Relaxed surfaces of V6Cu7Li (C2/m)

Miller indices refer to the conventional cell with roughly a = 8.5 Å, b = 8.5 Å, c = 9.9 Å, beta = 102.4°. A slab's termination, or an adsorbate's site, needn't be the most stable one. Unless it was free, the lattice is the bulk crystal's, which may come from another functional.

A (001) slab with O added as an adsorbate (14 Cu, 2 Li, 1 O and 12 V atoms), relaxed in RPBE with the first 16 atoms held:
29
Lattice="6.1007 0 0 -0.004 6.1007 0 0 0 23.1807" pbc="T T F"
Li 0.001 0.001 5.783
Cu 6.085 3.045 6.214
Cu 3.063 3.065 6.226
Cu 3.041 6.087 6.214
Cu 1.489 1.49 7.436
Cu 4.61 1.474 7.442
Cu 1.471 4.611 7.442
Cu 4.624 4.627 7.447
V 6.096 3.046 8.931
V 3.042 6.098 8.931
V 0.004 0.004 8.972
V 3.05 3.052 8.963
V 1.53 1.531 10.34
V 4.569 1.531 10.34
V 1.528 4.57 10.34
V 4.567 4.57 10.341
V 0.021 0.041 11.694
V 6.07 3.024 11.733
V 3.099 3.053 11.715
V 3.046 6.089 11.729
Cu 1.567 1.562 13.239
Cu 1.436 4.53 13.202
Cu 4.707 4.694 13.21
Cu 4.519 1.425 13.271
Cu 5.957 2.943 14.452
Cu 3.053 6.052 14.522
Cu 3.144 3.182 14.556
O 1.885 4.666 15.205
Li 0.361 5.808 15.157

A (001) slab with O added as an adsorbate (14 Cu, 2 Li, 1 O and 12 V atoms), relaxed in RPBE with the first 16 atoms held:
29
Lattice="6.1007 0 0 -0.004 6.1007 0 0 0 23.1807" pbc="T T F"
Li 0.001 0.001 5.783
Cu 6.085 3.045 6.214
Cu 3.063 3.065 6.226
Cu 3.041 6.087 6.214
Cu 1.489 1.49 7.436
Cu 4.61 1.474 7.442
Cu 1.471 4.611 7.442
Cu 4.624 4.627 7.447
V 6.096 3.046 8.931
V 3.042 6.098 8.931
V 0.004 0.004 8.972
V 3.05 3.052 8.963
V 1.53 1.531 10.34
V 4.569 1.531 10.34
V 1.528 4.57 10.34
V 4.567 4.57 10.341
V 0.034 0.034 11.683
V 3.008 0.019 11.737
V 0.017 3.008 11.737
V 3.018 3.02 11.716
Cu 4.628 4.631 13.117
Cu 4.588 1.464 13.217
Cu 1.461 4.589 13.217
Cu 1.504 1.505 13.373
Cu 3.104 3.106 14.533
Cu 6.002 3.065 14.525
Cu 3.061 6.004 14.525
Li 5.848 5.852 15.092
O 4.501 4.504 15.166

A (001) slab with O added as an adsorbate (14 Cu, 2 Li, 1 O and 12 V atoms), relaxed in RPBE with the first 16 atoms held:
29
Lattice="6.1007 0 0 -0.004 6.1007 0 0 0 23.1807" pbc="T T F"
Li 0.001 0.001 5.783
Cu 6.085 3.045 6.214
Cu 3.063 3.065 6.226
Cu 3.041 6.087 6.214
Cu 1.489 1.49 7.436
Cu 4.61 1.474 7.442
Cu 1.471 4.611 7.442
Cu 4.624 4.627 7.447
V 6.096 3.046 8.931
V 3.042 6.098 8.931
V 0.004 0.004 8.972
V 3.05 3.052 8.963
V 1.53 1.531 10.34
V 4.569 1.531 10.34
V 1.528 4.57 10.34
V 4.567 4.57 10.341
V 3.026 0.003 11.699
V 3.009 3.047 11.745
V 0.019 3.056 11.741
V 0.025 6.094 11.665
Cu 4.626 1.407 13.161
Cu 4.598 4.692 13.169
Cu 1.432 1.544 13.341
Cu 1.455 4.554 13.347
Cu 3.248 3.028 14.439
Cu 3.175 0.026 14.514
Cu 5.861 3.055 14.473
O 1.312 0 14.705
Li 5.715 6.095 15.167

A (001) slab with CO added as an adsorbate (1 C, 14 Cu, 2 Li, 1 O and 12 V atoms), relaxed in RPBE with the first 16 atoms held:
30
Lattice="6.1007 0 0 -0.004 6.1007 0 0 0 23.1807" pbc="T T F"
Li 0.001 0.001 5.783
Cu 6.085 3.045 6.214
Cu 3.063 3.065 6.226
Cu 3.041 6.087 6.214
Cu 1.489 1.49 7.436
Cu 4.61 1.474 7.442
Cu 1.471 4.611 7.442
Cu 4.624 4.627 7.447
V 6.096 3.046 8.931
V 3.042 6.098 8.931
V 0.004 0.004 8.972
V 3.05 3.052 8.963
V 1.53 1.531 10.34
V 4.569 1.531 10.34
V 1.528 4.57 10.34
V 4.567 4.57 10.341
V 3.049 3.05 11.729
V -0.002 3.052 11.741
V -0.004 6.099 11.711
V 3.051 0.001 11.762
Cu 1.508 1.447 13.228
Cu 4.591 1.446 13.228
Cu 1.51 4.654 13.229
Cu 4.585 4.655 13.23
Cu 3.049 3.047 14.423
Cu -0.003 3.052 14.407
Cu 3.05 0.004 14.641
Li -0.004 6.1 14.925
C 3.04 0.002 16.486
O 3.029 0.002 17.646

A (001) slab with CO added as an adsorbate (1 C, 14 Cu, 2 Li, 1 O and 12 V atoms), relaxed in RPBE with the first 16 atoms held:
30
Lattice="6.1007 0 0 -0.004 6.1007 0 0 0 23.1807" pbc="T T F"
Li 0.001 0.001 5.783
Cu 6.085 3.045 6.214
Cu 3.063 3.065 6.226
Cu 3.041 6.087 6.214
Cu 1.489 1.49 7.436
Cu 4.61 1.474 7.442
Cu 1.471 4.611 7.442
Cu 4.624 4.627 7.447
V 6.096 3.046 8.931
V 3.042 6.098 8.931
V 0.004 0.004 8.972
V 3.05 3.052 8.963
V 1.53 1.531 10.34
V 4.569 1.531 10.34
V 1.528 4.57 10.34
V 4.567 4.57 10.341
V 3.052 0.021 11.744
V 3.048 3.029 11.732
V 6.095 6.071 11.708
V -0.001 3.083 11.761
Cu 1.381 1.501 13.221
Cu 4.718 1.504 13.222
Cu 1.512 4.608 13.238
Cu 4.584 4.604 13.24
Cu 3.051 0.118 14.407
Cu 3.046 2.938 14.418
Cu 0.002 3.094 14.603
Li 0 0.017 15.024
C -0.001 3.903 16.263
O -0.002 4.795 17.027

A (001) slab (14 Cu, 2 Li and 12 V atoms), relaxed in RPBE with the first 16 atoms held:
28
Lattice="6.1007 0 0 -0.004 6.1007 0 0 0 23.1807" pbc="T T F"
Li 0.001 0.001 5.783
Cu 6.085 3.045 6.214
Cu 3.063 3.065 6.226
Cu 3.041 6.087 6.214
Cu 1.489 1.49 7.436
Cu 4.61 1.474 7.442
Cu 1.471 4.611 7.442
Cu 4.624 4.627 7.447
V 6.096 3.046 8.931
V 3.042 6.098 8.931
V 0.004 0.004 8.972
V 3.05 3.052 8.963
V 1.53 1.531 10.34
V 4.569 1.531 10.34
V 1.528 4.57 10.34
V 4.567 4.57 10.341
V 3.051 0.001 11.742
V 3.048 3.05 11.711
V -0.002 3.052 11.746
V 6.096 6.099 11.7
Cu 1.474 1.476 13.246
Cu 4.625 1.476 13.246
Cu 1.477 4.625 13.247
Cu 4.618 4.625 13.248
Cu 3.05 0.004 14.472
Cu 3.048 3.046 14.45
Cu -0.002 3.052 14.469
Li -0.004 6.1 14.926
